Relaxed structures: Cmcm LaRh(010) on P-3m1 CaMg2Bi2(0001)

6 cells of LaRh(010) on 5 of CaMg2Bi2(0001), with [001] along [1-100]; the film is strained by +0.1% and −0.5% in the plane and +0.5% along its normal. The learned potential PET-MAD placed the film on the substrate, for up to three pairs of terminations. DFT then relaxed up to 6 Å on each side of the interface, with the rest of the substrate held and the rest of the film rigid, and the same atoms of each slab alone.

The interface (30 Bi, 15 Ca, 24 La, 30 Mg and 24 Rh atoms), relaxed in r2SCAN+rVV10:
123
Lattice="0 8.1997 0 -11.8353 -4.0998 0 0 0 44.8" pbc="T T F"
Mg -9.469 -2.73 6.578
Mg -7.102 1.37 6.578
Mg -2.368 1.37 6.578
Mg -4.735 5.47 6.578
Mg -0.001 5.47 6.578
Bi -7.1 -1.364 7.198
Bi -9.467 2.736 7.198
Bi -4.733 2.736 7.198
Bi 0.001 2.736 7.198
Bi -2.366 6.836 7.198
Ca -11.83 -4.098 9.166
Ca -9.463 0.002 9.166
Ca -4.729 0.002 9.166
Ca -7.096 4.101 9.166
Ca -2.362 4.101 9.166
Bi -9.468 -2.733 11.026
Bi -7.101 1.367 11.026
Bi -2.367 1.367 11.026
Bi -4.734 5.467 11.026
Bi 0 5.466 11.026
Mg -7.101 -1.367 12.019
Mg -9.468 2.733 12.019
Mg -4.734 2.733 12.019
Mg 0 2.733 12.019
Mg -2.367 6.833 12.019
Mg -9.468 -2.733 13.988
Mg -7.101 1.367 13.988
Mg -2.367 1.367 13.988
Mg -4.734 5.467 13.988
Mg 0 5.466 13.988
Bi -7.101 -1.367 14.981
Bi -9.468 2.733 14.981
Bi -4.734 2.733 14.981
Bi 0 2.733 14.981
Bi -2.367 6.833 14.981
Ca -9.468 0 16.829
Ca -4.734 0 16.829
Ca 0 0 16.829
Ca -7.101 4.1 16.829
Ca -2.367 4.1 16.829
Bi -9.468 -2.733 18.677
Bi -7.101 1.367 18.677
Bi -2.367 1.367 18.677
Bi -4.734 5.467 18.677
Bi 0 5.466 18.677
Mg -7.101 -1.367 19.67
Mg -9.468 2.733 19.67
Mg -4.734 2.733 19.67
Mg 0 2.733 19.67
Mg -2.367 6.833 19.67
Mg -9.468 -2.733 21.639
Mg -7.101 1.367 21.639
Mg -2.367 1.367 21.639
Mg -4.734 5.467 21.639
Mg 0 5.466 21.639
Bi -7.102 -1.389 22.624
Bi 0 2.718 22.631
Bi -2.367 6.818 22.631
Bi -9.463 2.753 22.651
Bi -4.741 2.752 22.65
Ca -4.762 -0.051 24.411
Ca -9.444 -0.049 24.412
Ca -2.355 4.093 24.495
Ca -7.103 4.165 24.54
Ca -0.015 8.193 24.496
Bi -7.104 1.41 26.105
Bi -11.673 1.233 26.189
Bi -2.536 1.234 26.183
Bi -9.582 -2.569 26.758
Bi -4.622 5.629 26.758
Mg -7.1 -1.238 27.104
Mg -9.345 2.66 27.361
Mg -4.865 2.663 27.358
Mg -0.571 2.746 27.425
Mg -1.805 6.848 27.423
La -7.103 4.567 29.413
La -11.106 -3.605 29.623
Rh -8.897 -1.5 29.558
Rh -5.314 -1.491 29.551
La -11.011 0.614 29.601
La -3.215 0.606 29.593
La -7.107 0.714 29.566
La -3.09 4.586 29.627
Rh -9.162 2.597 30.104
Rh -5.055 2.611 30.101
Rh -0.98 2.617 30.139
Rh -1.405 6.73 30.138
Rh -9.072 0.451 32.03
Rh -5.154 0.463 32.034
Rh -9.053 4.705 31.998
Rh -5.141 4.717 31.997
Rh -1.19 0.567 32.163
Rh -1.182 4.673 32.161
La -7.106 -1.523 32.53
La -10.977 -1.497 32.674
La -11.082 2.609 32.732
La -7.106 2.62 32.682
La -3.129 2.604 32.728
La -3.235 6.713 32.67
La -9.078 0.564 35.235
La -5.133 0.564 35.235
La -1.188 0.564 35.235
La -9.078 4.664 35.235
La -5.133 4.664 35.235
La -1.188 4.664 35.235
Rh -11.046 -1.488 35.759
Rh -7.101 -1.488 35.759
Rh -11.046 2.612 35.759
Rh -7.101 2.612 35.759
Rh -3.156 2.612 35.759
Rh -3.156 6.712 35.759
Rh -11.057 -3.54 37.771
Rh -11.057 0.56 37.771
Rh -7.112 0.56 37.771
Rh -3.166 0.56 37.771
Rh -7.112 4.66 37.771
Rh -3.166 4.66 37.771
La -9.078 -1.485 38.344
La -5.132 -1.485 38.344
La -9.078 2.615 38.344
La -5.132 2.615 38.344
La -1.187 2.615 38.344
La -1.187 6.715 38.344

The strained slab of Cmcm LaRh(010) alone (24 La and 24 Rh atoms), relaxed in r2SCAN+rVV10:
48
Lattice="0 8.1997 0 -11.8353 -4.0998 0 0 0 22.4" pbc="T T F"
La -11.045 -3.535 6.681
La -11.045 0.565 6.681
La -7.1 0.565 6.681
La -3.155 0.565 6.681
La -7.1 4.665 6.681
La -3.155 4.665 6.681
Rh -9.075 -1.487 7.292
Rh -5.13 -1.487 7.292
Rh -9.075 2.613 7.292
Rh -5.13 2.613 7.292
Rh -1.184 2.613 7.292
Rh -1.184 6.713 7.292
Rh -9.071 0.564 9.269
Rh -5.126 0.564 9.269
Rh -1.181 0.564 9.269
Rh -9.071 4.664 9.269
Rh -5.126 4.664 9.269
Rh -1.181 4.664 9.269
La -11.043 -1.485 9.856
La -7.098 -1.485 9.856
La -11.043 2.615 9.856
La -7.098 2.615 9.856
La -3.153 2.615 9.856
La -3.153 6.714 9.856
La -9.072 0.564 12.446
La -5.127 0.564 12.446
La -1.182 0.564 12.446
La -9.072 4.664 12.446
La -5.127 4.664 12.446
La -1.182 4.664 12.446
Rh -11.04 -1.488 12.97
Rh -7.095 -1.488 12.97
Rh -11.04 2.612 12.97
Rh -7.095 2.612 12.97
Rh -3.15 2.612 12.97
Rh -3.15 6.712 12.97
Rh -11.051 -3.54 14.982
Rh -11.051 0.56 14.982
Rh -7.106 0.56 14.982
Rh -3.161 0.56 14.982
Rh -7.106 4.66 14.982
Rh -3.161 4.66 14.982
La -9.072 -1.485 15.555
La -5.127 -1.485 15.555
La -9.072 2.615 15.555
La -5.127 2.615 15.555
La -1.181 2.615 15.555
La -1.181 6.715 15.555
